Relaxed structures: P-3m1 CaZn2P2(0001) on P-31m Li2ZrF6(10-10)

5 cells of CaZn2P2(0001) on 3 of Li2ZrF6(10-10), with [1-100] along [1-213]; the film is strained by +2.5% and −4.7% in the plane and +0.8% along its normal. The learned potential PET-MAD placed the film on the substrate, for up to three pairs of terminations. DFT then relaxed up to 6 Å on each side of the interface, with the rest of the substrate held and the rest of the film rigid, and the same atoms of each slab alone.

The interface (20 Ca, 90 F, 30 Li, 40 P, 40 Zn and 15 Zr atoms), relaxed in r2SCAN+rVV10:
235
Lattice="4.6105 4.9053 0 -9.2211 4.9053 0 0 0 60.48" pbc="T T F"
F -5.839 3.938 6.52
F -1.228 3.938 6.52
F 3.382 3.938 6.52
F -8 5.87 6.521
F -3.39 5.87 6.521
F 1.221 5.87 6.521
Li -4.612 2.456 6.684
Li -0.001 2.456 6.684
Li -4.612 7.361 6.684
F -1.072 1.601 7.942
F -3.542 3.304 7.945
F 1.069 3.304 7.945
Zr -6.917 4.907 7.913
Zr -2.307 4.907 7.913
Zr 2.304 4.907 7.913
F -5.682 6.506 7.942
F -1.072 6.506 7.942
F -3.542 8.21 7.945
Li -4.611 2.457 9.412
Li -0.001 2.457 9.412
F -5.737 4.094 9.354
F -1.127 4.094 9.354
F 3.484 4.094 9.354
F -8.097 5.714 9.354
F -3.486 5.714 9.354
F 1.124 5.714 9.354
Li -4.611 7.362 9.412
F -1.122 1.637 10.802
F -3.489 3.268 10.801
F 1.121 3.268 10.801
Li -4.612 4.905 10.795
Li -0.001 4.905 10.795
Li 4.609 4.905 10.795
F -5.732 6.542 10.802
F -1.122 6.542 10.802
F -3.489 8.173 10.801
Zr -2.305 2.453 12.227
Zr 2.305 2.453 12.227
F -5.725 4.089 12.227
F -1.115 4.089 12.227
F 3.496 4.089 12.227
F -8.106 5.722 12.227
F -3.496 5.722 12.227
F 1.115 5.722 12.227
Zr -2.305 7.358 12.227
Li 0 0 13.643
F -1.115 1.635 13.644
F -3.496 3.271 13.644
F 1.115 3.271 13.644
Li -4.61 4.905 13.643
Li 0 4.905 13.643
F -5.725 6.54 13.644
F -1.115 6.54 13.644
F -3.496 8.176 13.644
Li -4.611 2.453 15.059
Li 0 2.453 15.059
F -5.725 4.087 15.058
F -1.115 4.087 15.058
F 3.496 4.087 15.058
F -8.106 5.723 15.058
F -3.496 5.723 15.058
F 1.115 5.723 15.058
Li -4.611 7.358 15.059
F -1.115 1.636 16.475
F -3.496 3.269 16.475
F 1.115 3.269 16.475
Zr -6.916 4.905 16.475
Zr -2.305 4.905 16.475
Zr 2.305 4.905 16.475
F -5.725 6.542 16.475
F -1.115 6.542 16.475
F -3.496 8.174 16.475
Li -4.61 2.453 17.891
Li 0 2.453 17.891
F -5.725 4.087 17.892
F -1.115 4.087 17.892
F 3.496 4.087 17.892
F -8.106 5.723 17.892
F -3.496 5.723 17.892
F 1.115 5.723 17.892
Li -4.611 7.358 17.891
Li 0 0 19.307
F -1.115 1.635 19.306
F -3.496 3.271 19.306
F 1.115 3.271 19.306
Li -4.61 4.905 19.307
Li 0 4.905 19.307
F -5.725 6.54 19.306
F -1.115 6.54 19.306
F -3.496 8.176 19.306
Zr -2.305 2.453 20.723
Zr 2.305 2.453 20.723
F -5.725 4.089 20.723
F -1.115 4.089 20.723
F 3.496 4.089 20.723
F -8.106 5.722 20.723
F -3.496 5.722 20.723
F 1.115 5.722 20.723
Zr -2.305 7.358 20.723
F -1.11 1.645 22.141
F -3.49 3.266 22.148
Li -4.629 4.897 22.148
F -5.731 6.537 22.134
F -3.488 8.186 22.129
F 1.126 3.264 22.154
Li -9.198 4.92 22.15
Li 0.002 4.91 22.156
F -1.12 6.556 22.152
F 3.495 4.08 23.519
F -3.492 5.729 23.526
Li -4.601 7.362 23.509
Li -4.612 2.46 23.577
Li 0.009 2.459 23.576
F -5.723 4.115 23.621
F -1.121 4.09 23.571
F -8.088 5.73 23.62
F 1.138 5.734 23.564
F -3.495 8.22 24.928
F -1.098 1.647 24.999
Zr -2.335 4.919 24.971
Zr 2.344 4.894 24.966
F -5.69 6.538 24.988
F -1.027 6.466 25.014
F -3.534 3.289 25.051
F 1.05 3.342 25.059
Zr -6.904 4.926 25.065
Li -4.568 7.418 26.219
F 3.533 4.032 26.299
F -3.407 5.925 26.303
Li -0.111 2.512 26.383
F -5.833 3.916 26.445
F -8.006 5.897 26.449
Li 0.035 7.232 26.378
F -1.304 4.049 26.478
F 1.317 5.768 26.471
Zn -1.912 4.364 28.815
Zn 1.746 5.344 28.799
Zn 0.872 1.339 28.897
Zn -5.654 3.425 28.922
Zn -4.721 7.261 29.093
P -1.298 2.096 29.233
P 2.337 3.081 29.305
P -0.418 6.08 29.271
P -4.078 5.035 29.387
P -3.196 8.936 29.397
Ca -3.458 2.738 31.187
Ca 0.211 3.724 31.184
Ca 3.878 4.715 31.221
Ca -2.527 6.648 31.248
Ca -6.254 5.657 31.26
P 0.819 1.456 33.015
P -5.622 3.411 33.023
P -1.938 4.39 33.011
P 1.74 5.379 33.005
P -4.709 7.339 33.017
Zn -1.337 2.152 33.731
Zn 2.351 3.133 33.731
Zn -4.104 5.095 33.731
Zn -0.415 6.076 33.731
Zn -3.182 9.019 33.731
Zn 0.837 1.419 35.528
Zn -5.617 3.381 35.528
Zn -1.929 4.362 35.528
Zn 1.759 5.344 35.528
Zn -4.695 7.306 35.528
P -1.325 2.113 36.253
P 2.364 3.094 36.253
P -4.091 5.056 36.253
P -0.403 6.037 36.253
P -3.169 8.981 36.253
Ca -3.478 2.768 38.054
Ca 0.21 3.749 38.054
Ca 3.898 4.73 38.054
Ca -6.245 5.711 38.054
Ca -2.556 6.692 38.054
P 0.824 1.462 39.856
P -5.63 3.424 39.856
P -1.942 4.405 39.856
P 1.746 5.386 39.856
P -4.708 7.348 39.856
Zn -1.337 2.152 40.579
Zn 2.351 3.133 40.579
Zn -4.104 5.095 40.579
Zn -0.415 6.076 40.579
Zn -3.182 9.019 40.579
Zn 0.837 1.419 42.375
Zn -5.617 3.381 42.375
Zn -1.929 4.362 42.375
Zn 1.759 5.344 42.375
Zn -4.695 7.306 42.375
P -1.325 2.113 43.1
P 2.364 3.094 43.1
P -4.091 5.056 43.1
P -0.403 6.037 43.1
P -3.169 8.981 43.1
Ca -3.478 2.768 44.901
Ca 0.21 3.749 44.901
Ca 3.898 4.73 44.901
Ca -6.245 5.711 44.901
Ca -2.556 6.692 44.901
P 0.824 1.462 46.704
P -5.63 3.424 46.704
P -1.942 4.405 46.704
P 1.746 5.386 46.704
P -4.708 7.348 46.704
Zn -1.337 2.152 47.426
Zn 2.351 3.133 47.426
Zn -4.104 5.095 47.426
Zn -0.415 6.076 47.426
Zn -3.182 9.019 47.426
Zn 0.837 1.419 49.223
Zn -5.617 3.381 49.223
Zn -1.929 4.362 49.223
Zn 1.759 5.344 49.223
Zn -4.695 7.306 49.223
P -1.327 2.122 49.938
P 2.361 3.104 49.938
P -4.094 5.066 49.938
P -0.405 6.047 49.938
P -3.171 8.99 49.938
Ca -3.487 2.802 51.721
Ca 0.201 3.783 51.721
Ca 3.89 4.764 51.721
Ca -6.254 5.745 51.721
Ca -2.565 6.726 51.721
P 0.823 1.471 53.65
P -5.631 3.433 53.65
P -1.943 4.414 53.65
P 1.745 5.395 53.65
P -4.709 7.357 53.65
Zn -1.34 2.175 54.02
Zn 2.349 3.156 54.02
Zn -4.106 5.119 54.02
Zn -0.418 6.1 54.02
Zn -3.184 9.043 54.02

The strained slab of P-3m1 CaZn2P2(0001) alone (20 Ca, 40 P and 40 Zn atoms), relaxed in r2SCAN+rVV10:
100
Lattice="4.6105 4.9053 0 -9.2211 4.9053 0 0 0 38.4" pbc="T T F"
Zn 0.852 1.435 6.655
Zn -5.603 3.397 6.655
Zn -1.914 4.378 6.655
Zn 1.774 5.359 6.654
Zn -4.681 7.321 6.655
P -1.311 2.136 7.026
P 2.378 3.117 7.026
P -4.077 5.079 7.026
P -0.389 6.06 7.026
P -3.155 9.003 7.026
Ca -3.454 2.761 8.942
Ca 0.234 3.743 8.942
Ca 3.922 4.724 8.942
Ca -6.221 5.704 8.942
Ca -2.533 6.686 8.942
P 0.843 1.48 10.738
P -5.612 3.442 10.738
P -1.923 4.423 10.738
P 1.765 5.404 10.738
P -4.69 7.366 10.738
Zn -1.319 2.18 11.456
Zn 2.369 3.161 11.456
Zn -7.774 4.142 11.456
Zn -4.086 5.123 11.456
Zn -0.397 6.104 11.456
Zn 0.855 1.448 13.252
Zn -5.599 3.41 13.252
Zn -1.911 4.391 13.252
Zn 1.777 5.372 13.252
Zn -4.677 7.334 13.252
P -1.307 2.141 13.977
P 2.381 3.122 13.977
P -4.073 5.085 13.977
P -0.385 6.066 13.977
P -3.151 9.009 13.977
Ca -3.46 2.796 15.778
Ca 0.228 3.777 15.778
Ca 3.916 4.758 15.778
Ca -6.227 5.739 15.778
Ca -2.538 6.721 15.778
P 0.842 1.49 17.581
P -5.612 3.452 17.581
P -1.924 4.433 17.581
P 1.764 5.414 17.581
P -4.69 7.376 17.581
Zn -1.319 2.18 18.303
Zn 2.369 3.161 18.303
Zn -7.774 4.142 18.303
Zn -4.086 5.123 18.303
Zn -0.397 6.104 18.303
Zn 0.855 1.448 20.1
Zn -5.599 3.41 20.1
Zn -1.911 4.391 20.1
Zn 1.777 5.372 20.1
Zn -4.677 7.334 20.1
P -1.307 2.141 20.824
P 2.381 3.122 20.824
P -4.073 5.085 20.824
P -0.385 6.066 20.824
P -3.151 9.009 20.824
Ca -3.46 2.796 22.625
Ca 0.228 3.777 22.625
Ca 3.916 4.758 22.625
Ca -6.227 5.739 22.625
Ca -2.538 6.721 22.625
P 0.842 1.49 24.428
P -5.612 3.452 24.428
P -1.924 4.433 24.428
P 1.764 5.414 24.428
P -4.69 7.376 24.428
Zn -1.319 2.18 25.15
Zn 2.369 3.161 25.15
Zn -7.774 4.142 25.15
Zn -4.086 5.123 25.15
Zn -0.397 6.104 25.15
Zn 0.855 1.448 26.947
Zn -5.599 3.41 26.947
Zn -1.911 4.391 26.947
Zn 1.777 5.372 26.947
Zn -4.677 7.334 26.947
P -1.309 2.151 27.662
P 2.379 3.132 27.662
P -4.076 5.094 27.662
P -0.387 6.075 27.662
P -3.153 9.018 27.662
Ca -3.469 2.83 29.445
Ca 0.219 3.811 29.445
Ca 3.908 4.792 29.445
Ca -6.236 5.773 29.445
Ca -2.547 6.754 29.445
P 0.841 1.499 31.374
P -5.613 3.461 31.374
P -1.925 4.442 31.374
P 1.763 5.423 31.374
P -4.691 7.385 31.374
Zn -1.322 2.204 31.744
Zn 2.367 3.185 31.744
Zn -7.777 4.166 31.744
Zn -4.088 5.147 31.744
Zn -0.4 6.128 31.744
